Relaxed surfaces of BaGa2As2 (P21/c)

Miller indices refer to the conventional cell with roughly a = 7.5 Å, b = 9.9 Å, c = 7.6 Å, beta = 115.4°. A slab's termination, or an adsorbate's site, needn't be the most stable one. Unless it was free, the lattice is the bulk crystal's, which may come from another functional.

A (20-1) slab (24 As, 12 Ba and 24 Ga atoms), relaxed in r2SCAN+rVV10:
60
Lattice="9.8881 0 0 0 13.813 0 0 0 27.788" pbc="T T F"
As 6.713 0.042 7.868
Ba 4.128 1.79 8.311
As 1.205 0.537 8.656
Ga 7.76 11.895 8.865
Ga 4.982 12.494 9.022
As 5.984 10.421 9.634
Ga 0.11 12.377 9.68
As 8.074 3.318 9.76
Ga 2.812 13.06 10.13
Ga 7.008 1.125 10.176
Ba 0.753 4.998 10.204
Ga 0.095 1.773 10.513
As 1.797 10.823 10.497
As 3.755 3.97 10.567
Ba 8.831 9.212 10.69
Ga 5.068 1.987 11.597
As 6.76 6.703 11.64
Ba 3.999 8.612 11.614
As 8.735 13.675 11.568
Ga 2.055 2.599 11.945
Ga 7.78 4.439 12.002
As 3.196 0.428 12.326
Ga 4.812 5.267 12.434
As 1.105 7.259 12.43
Ba 5.941 12.371 12.509
As 6.05 3.314 13.463
Ga 9.728 5.267 13.454
Ba 0.984 11.921 13.514
As 8.084 10.012 13.643
Ga 2.89 6.066 13.874
Ga 6.998 7.747 13.914
As 1.804 3.801 14.145
Ba 8.904 1.892 14.274
Ga 0.16 8.546 14.334
As 3.838 10.499 14.325
Ba 3.947 1.442 15.279
As 8.783 6.554 15.358
Ga 5.076 8.546 15.354
As 6.692 13.385 15.462
Ga 2.108 9.374 15.786
Ga 7.833 11.214 15.843
As 3.128 7.11 16.148
As 1.153 0.138 16.22
Ba 5.889 5.201 16.174
Ga 4.82 11.826 16.191
Ba 1.057 4.601 17.098
As 6.133 9.843 17.221
As 8.091 2.99 17.291
Ga 9.794 12.04 17.275
Ba 9.135 8.815 17.584
Ga 2.881 12.688 17.612
Ga 7.076 0.753 17.658
As 1.814 10.495 18.028
Ga 9.779 1.436 18.108
As 3.904 3.392 18.154
Ga 4.906 1.319 18.766
Ga 2.128 1.918 18.923
As 8.683 13.276 19.132
Ba 5.76 12.023 19.477
As 3.175 13.771 19.92

A (010) slab (16 As, 8 Ba and 16 Ga atoms), relaxed in r2SCAN+rVV10 with the first 23 atoms held:
40
Lattice="7.4752 0 0 -3.2698 6.8906 0 0 0 34.8843" pbc="T T F"
Ba 6.11 1.511 12.057
As 3.587 3.655 12.152
As 1.598 0.336 12.844
Ga 0.482 5.989 13.136
Ga 2.117 2.543 13.926
As -0.037 3.781 14.218
As 5.222 0.21 14.91
Ba 4.475 4.956 15.005
Ga 3.415 1.659 15.868
Ga 0.79 5.232 16.138
Ba -0.27 1.935 17.001
As -1.016 6.68 17.096
As 4.242 3.109 17.788
Ga 2.088 4.347 18.08
Ga 3.723 0.902 18.87
As 2.608 6.555 19.162
As 0.619 3.235 19.854
Ba -1.905 5.38 19.949
Ga 2.425 1.786 20.812
Ga 1.781 5.104 21.082
Ba 6.11 1.511 21.945
As 3.587 3.655 22.04
As 1.598 0.336 22.732
As 4.287 3.135 7.705
Ga 2.323 4.133 8.543
Ga 3.967 1.252 9.078
As 2.559 6.525 9.204
As 0.562 3.235 9.949
Ba -1.884 5.402 9.925
Ga 2.374 1.791 10.929
Ga 1.754 5.115 11.193
Ga 0.539 6.006 23.076
Ga 2 2.631 23.739
As -0.108 3.836 24.033
As 5.253 0.336 24.85
Ba 4.424 4.985 24.889
Ga 3.068 1.192 25.502
Ga 0.95 5.253 26.32
Ba 0.076 2.095 26.703
As -1.171 6.585 27.081

A (010) slab (16 As, 8 Ba and 16 Ga atoms), relaxed in r2SCAN+rVV10:
40
Lattice="7.4752 0 0 -3.2698 6.8906 0 0 0 35.3058" pbc="T T F"
Ga 1.926 5.025 8.666
As 3.587 3.486 8.795
Ba 6.211 1.615 8.901
As 1.408 0.274 9.554
Ga 0.203 6.168 10.014
Ga 2.112 2.408 10.51
As -0.008 3.826 10.919
As 5.172 0.257 11.612
Ba 4.409 4.941 11.705
Ga 3.334 1.682 12.595
Ga 0.812 5.249 12.886
Ba -0.219 1.931 13.661
As -1.01 6.651 13.848
As 4.269 3.085 14.506
Ga 2.14 4.342 14.803
Ga 3.74 0.887 15.592
As 2.638 6.559 15.864
As 0.637 3.23 16.532
Ba -1.898 5.363 16.684
Ga 2.429 1.782 17.526
Ga 1.777 5.109 17.78
Ba 6.103 1.528 18.621
As 3.568 3.66 18.774
As 1.567 0.332 19.442
Ga 0.466 6.004 19.713
Ga 2.066 2.549 20.503
As -0.064 3.806 20.799
As 5.215 0.239 21.458
Ba 4.424 4.96 21.645
Ga 3.393 1.642 22.42
Ga 0.872 5.208 22.71
Ba -0.204 1.95 23.601
As -0.966 6.634 23.694
As 4.213 3.065 24.386
Ga 2.094 4.482 24.796
Ga 4.002 0.722 25.292
As 2.798 6.616 25.751
Ba -2.006 5.275 26.405
As 0.618 3.404 26.511
Ga 2.279 1.865 26.64

A (121) slab (48 As, 24 Ba and 48 Ga atoms), relaxed in r2SCAN+rVV10 with the first 40 atoms held:
120
Lattice="12.7646 0 0 -0.1798 12.7636 0 0 0 33.1542" pbc="T T F"
Ga 1.98 2.154 14.152
Ga 9.938 5.573 14.283
Ga 7.369 8.265 14.484
Ba 1.785 9.368 14.496
As 7.456 5.723 14.561
Ga 5.704 11.63 14.681
Ba 11.493 0.164 14.797
As 8.185 11.932 14.772
As 4.282 2.741 14.948
As 5.067 9.162 14.9
As 1.046 6.153 15.128
As 1.831 12.574 15.08
Ba 7.564 2.387 15.231
As 10.692 3.383 15.256
Ga 0.409 3.685 15.347
Ba 4.328 5.947 15.532
Ga 11.508 7.05 15.544
As 11.421 9.592 15.467
Ga 8.94 9.742 15.745
Ga 4.313 0.398 15.876
Ga 8.272 12.366 17.279
Ga 3.645 3.022 17.409
Ga 1.077 5.714 17.61
Ba 8.257 6.817 17.623
As 1.164 3.171 17.687
Ga 12.176 9.078 17.808
As 1.893 9.381 17.899
Ba 5.021 10.376 17.923
As 11.539 6.61 18.026
As 10.754 0.19 18.074
As 8.303 10.022 18.207
As 7.518 3.602 18.254
As 4.4 0.831 18.382
Ba 1.092 12.599 18.357
Ga 6.881 1.134 18.473
As 5.129 7.041 18.593
Ba 10.8 3.395 18.658
Ga 5.216 4.499 18.671
Ga 2.647 7.19 18.871
Ga 10.605 10.61 19.002
As 7.251 10.89 8.275
Ga 7.308 0.514 8.445
As 5.133 1.539 8.407
Ba 1.768 1.716 8.422
As 8.225 4.339 8.479
Ga 1.75 7.218 8.463
Ga 9.628 10.628 8.506
Ga 5.848 3.828 8.61
Ba 11.354 5.289 8.629
As 4.091 7.857 8.681
As 1.799 4.845 8.811
As 0.872 11.232 8.757
As 10.448 8.415 8.873
Ba 7.342 7.612 8.964
Ga 0.063 8.892 8.962
As 11.412 1.916 9.144
Ga 11.368 12.192 9.216
Ga 8.958 2.104 9.397
Ba 4.162 11.057 9.357
Ga 4.126 5.454 9.465
Ga 8.274 4.748 10.992
Ga 3.485 8.102 11.141
Ga 0.911 10.832 11.266
As 0.986 8.298 11.4
Ga 12.158 1.44 11.507
Ba 8.108 11.938 11.528
As 1.891 1.721 11.657
Ba 5.007 2.639 11.738
As 10.581 5.3 11.814
As 11.402 11.738 11.759
As 8.292 2.398 11.903
As 4.258 5.885 12.027
As 7.341 8.719 12.006
Ba 1.124 4.973 12.086
Ga 6.719 6.248 12.207
Ba 10.66 8.53 12.309
Ga 5.031 9.586 12.428
As 4.947 12.136 12.352
Ga 2.455 12.275 12.61
Ga 10.598 2.954 12.731
Ga 1.987 9.81 20.423
Ga 10.13 0.489 20.544
Ga 7.554 3.178 20.727
As 7.638 0.627 20.802
Ba 1.925 4.234 20.845
Ga 5.866 6.515 20.947
As 5.244 4.044 21.148
As 8.326 6.878 21.127
Ba 11.461 7.79 21.068
As 2.004 7.464 21.341
As 4.293 10.365 21.251
As 1.183 1.025 21.395
Ba 7.578 10.124 21.416
As 10.694 11.042 21.498
Ba 4.477 0.825 21.627
Ga 0.426 11.324 21.647
As 11.599 4.466 21.754
Ga 11.674 1.932 21.889
Ga 9.1 4.661 22.013
Ga 4.311 8.015 22.162
Ga 8.458 7.31 23.689
Ba 8.423 1.706 23.797
Ga 3.627 10.66 23.757
Ga 1.217 0.571 23.938
As 1.173 10.848 24.01
Ga 12.522 3.872 24.192
Ba 5.242 5.151 24.19
As 2.137 4.349 24.281
As 10.786 7.919 24.343
As 11.712 1.532 24.398
As 8.494 4.907 24.473
Ba 1.231 7.474 24.526
Ga 6.737 8.936 24.544
Ga 2.957 2.136 24.648
Ga 10.835 5.545 24.692
As 4.36 8.424 24.675
Ba 10.817 11.048 24.732
As 7.452 11.224 24.747
Ga 5.277 12.249 24.709
As 5.334 1.873 24.879
